Relaxed structures from a DFT study of O on C's site in SiC (F-43m); 3C polytype

They can include metastable forms, forms that only their symmetry keeps from distorting, and reference structures, such as a clean host or a free molecule. Many lattices were held, and may come from another functional. Learned potentials proposed many of the starting structures, and made any amorphous part.

A supercell with the defect (107 C, 1 O and 108 Si atoms, charge +1, net moment 1 μB), relaxed in HSE06:
216
Lattice="0 13.0701 0 -13.0701 0 0 0 0 13.0701" pbc="T T T"
Si -13.069 -0.001 0.001
Si -8.713 -0.001 0.001
Si -4.355 -0.001 0.001
Si -10.893 2.178 0.001
Si -6.536 2.178 0.002
Si -2.177 2.177 0.003
Si -13.068 4.355 0.001
Si -8.713 4.356 0.002
Si -4.354 4.355 0.005
Si -10.894 6.537 0.001
Si -6.537 6.537 0.005
Si -2.178 6.536 0.003
Si -8.715 8.715 0.003
Si -4.355 8.713 0.003
Si 0.001 8.713 0.001
Si -10.893 10.893 0.001
Si -6.537 10.894 0.001
Si -2.178 10.893 0.001
C -11.981 1.09 1.089
C -7.623 1.09 1.089
C -3.268 1.09 1.089
C -9.801 3.269 1.089
C -5.445 3.268 1.089
C -1.09 3.268 1.089
C -11.981 5.446 1.089
C -7.624 5.446 1.089
C -3.268 5.446 1.089
C -9.802 7.624 1.089
C -5.445 7.624 1.089
C -1.09 7.624 1.089
C -11.981 9.802 1.089
C -7.623 9.802 1.089
C -3.268 9.802 1.089
C -9.802 11.981 1.089
C -5.445 11.981 1.089
C -1.089 11.981 1.089
Si -2.178 -0.001 2.177
Si -8.714 2.177 2.174
Si -4.356 2.178 2.175
Si 0.001 2.178 2.177
Si -10.893 4.355 2.176
Si -6.537 4.355 2.173
Si -2.178 4.356 2.175
Si -13.069 6.537 2.176
Si -8.713 6.536 2.175
Si -4.354 6.537 2.173
Si -10.893 8.713 2.177
Si -6.536 8.713 2.175
Si -2.177 8.714 2.175
Si -13.069 10.893 2.177
Si -8.713 10.893 2.176
Si -4.355 10.893 2.177
Si -10.893 13.069 2.177
Si -6.537 13.069 2.176
C -9.802 1.09 3.268
C -5.444 1.093 3.271
C -1.09 1.091 3.269
C -11.981 3.268 3.268
C -7.622 3.269 3.268
C -3.269 3.269 3.269
C -9.799 5.447 3.271
C -5.446 5.446 3.268
C -1.093 5.444 3.271
C -11.98 7.624 3.268
C -7.623 7.623 3.27
C -3.269 7.622 3.269
C -9.801 9.801 3.269
C -5.447 9.798 3.272
C -1.09 9.802 3.268
C -11.981 11.981 3.268
C -7.623 11.981 3.268
C -3.268 11.981 3.268
Si -4.354 4.355 4.344
Si -6.536 6.537 4.345
Si 0.001 -0.001 4.357
Si -10.895 2.177 4.355
Si -6.544 2.172 4.35
Si -2.178 2.179 4.357
Si -8.719 4.347 4.35
Si -13.067 4.356 4.357
Si -10.894 6.536 4.357
Si -2.174 6.544 4.352
Si -13.067 8.715 4.355
Si -8.713 8.713 4.357
Si -4.347 8.718 4.352
Si -10.893 10.893 4.356
Si -6.536 10.895 4.357
Si -2.177 10.895 4.356
Si -8.715 13.067 4.355
Si -4.355 13.067 4.357
C -11.981 1.09 5.446
C -7.622 1.091 5.447
C -3.269 1.092 5.447
C -9.801 3.269 5.447
C -1.091 3.269 5.447
C -11.981 5.446 5.446
C -9.8 7.623 5.447
C -1.091 7.622 5.447
C -11.98 9.802 5.446
C -7.623 9.801 5.447
C -3.269 9.801 5.448
C -9.802 11.981 5.446
C -5.445 11.981 5.446
C -1.09 11.981 5.446
C -5.437 3.279 5.456
C -3.28 5.438 5.458
C -7.613 5.454 5.457
C -5.454 7.611 5.459
Si -13.067 2.178 6.534
Si -8.719 2.173 6.525
Si -4.354 2.166 6.533
Si -6.608 4.283 6.46
Si -10.897 4.355 6.533
Si -2.166 4.355 6.533
Si -13.065 6.537 6.533
Si -8.725 6.537 6.533
Si -4.29 6.601 6.469
Si -10.894 8.713 6.534
Si -6.536 8.725 6.533
Si -2.174 8.718 6.526
Si -8.713 10.894 6.534
Si -4.354 10.897 6.533
Si 0.001 10.893 6.533
Si -10.894 13.069 6.533
Si -6.537 13.065 6.533
Si -2.178 13.067 6.534
C -9.798 1.093 7.625
C -5.445 1.091 7.624
C -1.093 1.093 7.623
C -11.981 3.268 7.624
C -7.612 3.28 7.632
C -3.278 3.279 7.616
C -9.801 5.446 7.624
C -1.09 5.446 7.624
O -5.439 5.451 7.618
C -11.98 7.624 7.624
C -7.613 7.614 7.616
C -3.28 7.612 7.632
C -9.799 9.799 7.623
C -5.446 9.802 7.624
C -1.093 9.799 7.626
C -11.981 11.981 7.624
C -7.624 11.981 7.624
C -3.268 11.981 7.624
Si -10.895 2.179 8.714
Si -6.536 2.166 8.715
Si -2.172 2.172 8.723
Si -13.064 4.355 8.715
Si -8.726 4.355 8.715
Si -10.897 6.537 8.715
Si -2.166 6.537 8.715
Si -13.067 8.713 8.714
Si -8.719 8.72 8.723
Si -4.354 8.726 8.715
Si -10.894 10.894 8.715
Si -6.537 10.897 8.715
Si -2.178 10.895 8.714
Si -13.068 13.069 8.715
Si -8.713 13.068 8.714
Si -4.354 13.065 8.715
Si -4.282 4.284 8.786
Si -6.609 6.611 8.787
C -11.98 1.09 9.801
C -7.623 1.092 9.801
C -3.269 1.091 9.8
C -9.8 3.269 9.801
C -5.453 3.28 9.789
C -1.09 3.269 9.8
C -11.981 5.446 9.802
C -7.612 5.438 9.79
C -3.279 5.454 9.791
C -9.801 7.623 9.8
C -5.437 7.614 9.791
C -1.091 7.623 9.801
C -11.981 9.802 9.801
C -7.622 9.801 9.8
C -3.269 9.801 9.801
C -9.802 11.981 9.801
C -5.445 11.981 9.802
C -1.09 11.981 9.801
Si -10.893 -0.001 10.891
Si -13.066 2.177 10.892
Si -8.713 2.179 10.891
Si -4.347 2.173 10.896
Si -2.172 4.347 10.897
Si -10.895 4.356 10.891
Si -6.536 4.355 10.904
Si -13.067 6.536 10.892
Si -8.719 6.545 10.897
Si -4.355 6.537 10.904
Si -10.895 8.714 10.893
Si -6.544 8.72 10.897
Si -2.179 8.713 10.891
Si -8.714 10.896 10.893
Si -4.356 10.895 10.891
Si 0.001 10.893 10.892
Si -6.536 13.067 10.892
Si -2.177 13.067 10.892
C -9.801 1.091 11.979
C -5.447 1.094 11.976
C -1.09 1.09 11.98
C -11.98 3.268 11.98
C -7.623 3.269 11.978
C -3.269 3.27 11.979
C -9.798 5.445 11.976
C -5.445 5.446 11.979
C -1.093 5.447 11.977
C -11.981 7.624 11.98
C -7.622 7.623 11.979
C -3.269 7.623 11.978
C -9.802 9.802 11.98
C -5.444 9.799 11.977
C -1.09 9.801 11.979
C -11.981 11.981 11.98
C -7.623 11.981 11.98
C -3.268 11.981 11.98
